Relaxed structures from a DFT study of these cases:
- Ta in place of one Pt atom 1.0 Å below the Si-terminated PtSi(011) surface; axes b < a < c
- Ta in place of one Pt atom 4.0 Å below the Si-terminated PtSi(011) surface; axes b < a < c

They can include metastable forms, forms that only their symmetry keeps from distorting, and reference structures, such as a clean host or a free molecule. Many lattices were held, and may come from another functional. Learned potentials proposed many of the starting structures, and made any amorphous part.

A slab (31 Pt, 32 Si and 1 Ta atoms), relaxed in rev-vdW-DF2 with the first 20 atoms held:
64
Lattice="8.9815 0 0 -1.863 8.7861 0 0 0 24.9" pbc="T T F"
Si 0.197 2.176 5.5
Si 5.962 3.749 5.5
Si 3.756 6.569 5.5
Si 0.54 8.143 5.5
Pt 2.426 1.629 6.359
Pt 6.959 1.682 6.359
Pt 5.985 6.022 6.359
Pt 1.537 6.075 6.359
Pt -0.69 4.241 6.709
Pt 3.758 4.189 6.709
Pt -1.664 8.582 6.709
Pt 2.869 8.634 6.709
Si 4.755 2.121 7.567
Si 1.539 3.695 7.567
Si -0.667 6.514 7.567
Si 5.098 8.088 7.567
Si 1.659 0.991 8.597
Si 7.425 2.565 8.597
Si 5.218 5.384 8.597
Si 2.002 6.958 8.597
Pt 3.861 0.463 9.517
Pt 8.391 0.517 9.499
Pt 2.98 4.913 9.53
Pt 7.415 4.866 9.516
Pt 5.196 3.04 9.803
Pt 0.728 3.072 9.781
Pt -0.239 7.435 9.786
Pt 4.288 7.467 9.813
Si 6.168 0.955 10.649
Si 2.972 2.559 10.642
Si 0.754 5.356 10.624
Si 6.529 6.959 10.662
Si -0.163 1.399 11.732
Si 6.601 4.253 11.729
Si 1.2 8.629 11.736
Si 3.439 5.834 11.757
Pt -0.148 3.705 12.531
Pt 4.414 3.765 12.635
Pt -1.02 8.139 12.599
Pt 3.419 8.125 12.646
Pt 2.138 1.916 12.807
Pt 6.636 1.863 12.835
Pt 1.209 6.278 12.804
Pt 5.728 6.348 12.866
Si 4.368 1.428 13.726
Si 2.11 4.171 13.697
Si -1.007 5.818 13.731
Si 5.719 8.605 13.906
Si 7.937 3.166 14.798
Si 4.76 4.747 14.929
Si 2.537 7.502 14.93
Si 1.109 0.19 14.956
Pt 5.666 2.586 15.527
Pt 1.177 2.574 15.593
Pt 0.314 6.87 15.615
Pt 4.776 7.085 15.694
Pt 3.379 0.793 15.816
Pt 2.526 5.136 15.82
Pt 7.014 5.203 15.834
Ta 7.953 0.898 16.197
Si 3.477 3.061 16.729
Si 5.555 0.303 16.783
Si 0.267 4.606 16.772
Si 7.108 7.473 16.765

A slab (31 Pt, 32 Si and 1 Ta atoms), relaxed in rev-vdW-DF2 with the first 20 atoms held:
64
Lattice="8.9815 0 0 -1.863 8.7861 0 0 0 24.9" pbc="T T F"
Si 0.197 2.176 5.5
Si 5.962 3.749 5.5
Si 3.756 6.569 5.5
Si 0.54 8.143 5.5
Pt 2.426 1.629 6.359
Pt 6.959 1.682 6.359
Pt 5.985 6.022 6.359
Pt 1.537 6.075 6.359
Pt -0.69 4.241 6.709
Pt 3.758 4.189 6.709
Pt -1.664 8.582 6.709
Pt 2.869 8.634 6.709
Si 4.755 2.121 7.567
Si 1.539 3.695 7.567
Si -0.667 6.514 7.567
Si 5.098 8.088 7.567
Si 1.659 0.991 8.597
Si 7.425 2.565 8.597
Si 5.218 5.384 8.597
Si 2.002 6.958 8.597
Pt 3.856 0.444 9.514
Pt 8.367 0.512 9.475
Pt 2.959 4.916 9.464
Pt 7.44 4.851 9.473
Pt 0.74 3.051 9.796
Pt 5.198 3.064 9.791
Pt -0.263 7.422 9.797
Pt 4.328 7.439 9.893
Si 6.155 0.971 10.628
Si 0.745 5.341 10.615
Si 2.987 2.566 10.651
Si 6.553 6.913 10.75
Si -0.197 1.47 11.695
Si 3.347 5.86 11.676
Si 1.13 8.653 11.723
Si 6.595 4.388 11.753
Pt -0.106 3.735 12.552
Pt 4.284 3.786 12.622
Pt -1.116 8.22 12.636
Pt 3.339 8.197 12.614
Pt 2.131 1.91 12.838
Pt 6.594 2.021 12.783
Pt 1.173 6.308 12.786
Ta 5.525 6.326 13.062
Si -1.028 5.86 13.643
Si 4.398 1.501 13.728
Si 2.058 4.193 13.737
Si 5.624 8.732 13.714
Si 1.164 0.365 14.927
Si 7.917 3.145 14.874
Si 2.548 7.561 14.91
Si 4.709 4.695 14.985
Pt 1.221 2.7 15.617
Pt 0.26 7.015 15.596
Pt 5.663 2.592 15.684
Pt 6.978 5.272 15.719
Pt 3.413 0.874 15.802
Pt 7.892 0.855 15.849
Pt 2.467 5.248 15.832
Pt 4.759 7.065 15.803
Si 0.199 4.738 16.74
Si 7.046 7.536 16.725
Si 5.631 0.332 16.809
Si 3.448 3.158 16.793
